Trigonal Au2RuBr6 from first principles

Au2RuBr6 was derived from Ag2RuBr6 (R-3; itself a constructed crystal) by replacing Ag by Au.

VASP relaxed the cell in r2SCAN+rVV10, with PBE PAW potentials (Br, Ru_pv, Au), a 520 eV cutoff, Gaussian smearing of 0.1 eV. A copy was also relaxed with rev-vdW-DF2 (VASP) and optPBE-vdW (VASP).

Computing times, on virtual CPUs of a shared Intel Xeon server
Method | k-points | One run
r2SCAN+rVV10 (VASP) | 5×5×5 | not given
rev-vdW-DF2 (VASP) | 5×5×5 | not given
optPBE-vdW (VASP) | 5×5×5 | not given
revTPSS (VASP) | 5×5×5 | not given
HSE06 (VASP) | 3×3×3 | not given
PBEsol+DMFT (w2dynamics) | 6×6×6 | 6.8 min on 8 CPUs
One run is the wall time to compute the 9-atom cell from scratch, at fixed geometry with those k-points, plus any analysis of its bands, orbitals and charges, which differs between methods. DMFT's k-points and times are for primitive cells, which can have fewer atoms, and one run covers its bands and all the iterations of its loop.

A machine-learned potential finds that this structure, once disturbed, distorts and gains at least 56 meV per atom. The formation energy's elemental references include the Br2 molecule. optPBE-vdW is a nonlocal van der Waals functional whose exchange was fitted to molecular dimers.

data_Au2RuBr6
_symmetry_space_group_name_H-M 'R-3'
_symmetry_Int_Tables_number 148
_cell_length_a 6.837
_cell_length_b 6.837
_cell_length_c 16.986
_cell_angle_alpha 90
_cell_angle_beta 90
_cell_angle_gamma 120
loop_
_atom_site_label
_atom_site_fract_x
_atom_site_fract_y
_atom_site_fract_z
Br1 0.0084 0.3042 0.0832
Ru1 0 0 0
Au1 0 0 0.3293

Ru has 6 Br at 2.49 Å; Au has 6 Br at 2.79 Å.

Property | Method and value
Formation energy (eV/atom) | r2SCAN+rVV10 gives −0.354, rev-vdW-DF2 gives −0.319, optPBE-vdW gives −0.361
Volume per atom (Å³) | r2SCAN+rVV10 gives 25.47, rev-vdW-DF2 gives 25.48, optPBE-vdW gives 27.12
Highest TO phonon at Γ (cm⁻¹) | rev-vdW-DF2 gives 230

It has no band gap in r2SCAN+rVV10. The hybrid B3PW91 in the program VASP has no result, as it ends with partly filled bands, in which exact exchange at long range can trap a run. Dynamical mean-field theory (PBEsol+DMFT in w2dynamics; U = 4.8 eV and J = 0.62 eV on Ru d; a static U of 3 eV on Br p) describes the paramagnet at 600 K. Such results depend on U and J, and some true Mott insulators stay metals. The paramagnet is a Fermi liquid. It has a mass enhancement of 1.0 and no large unscreened d moment.

At 0 K, rev-vdW-DF2 finds no imaginary vibration at the zone centre.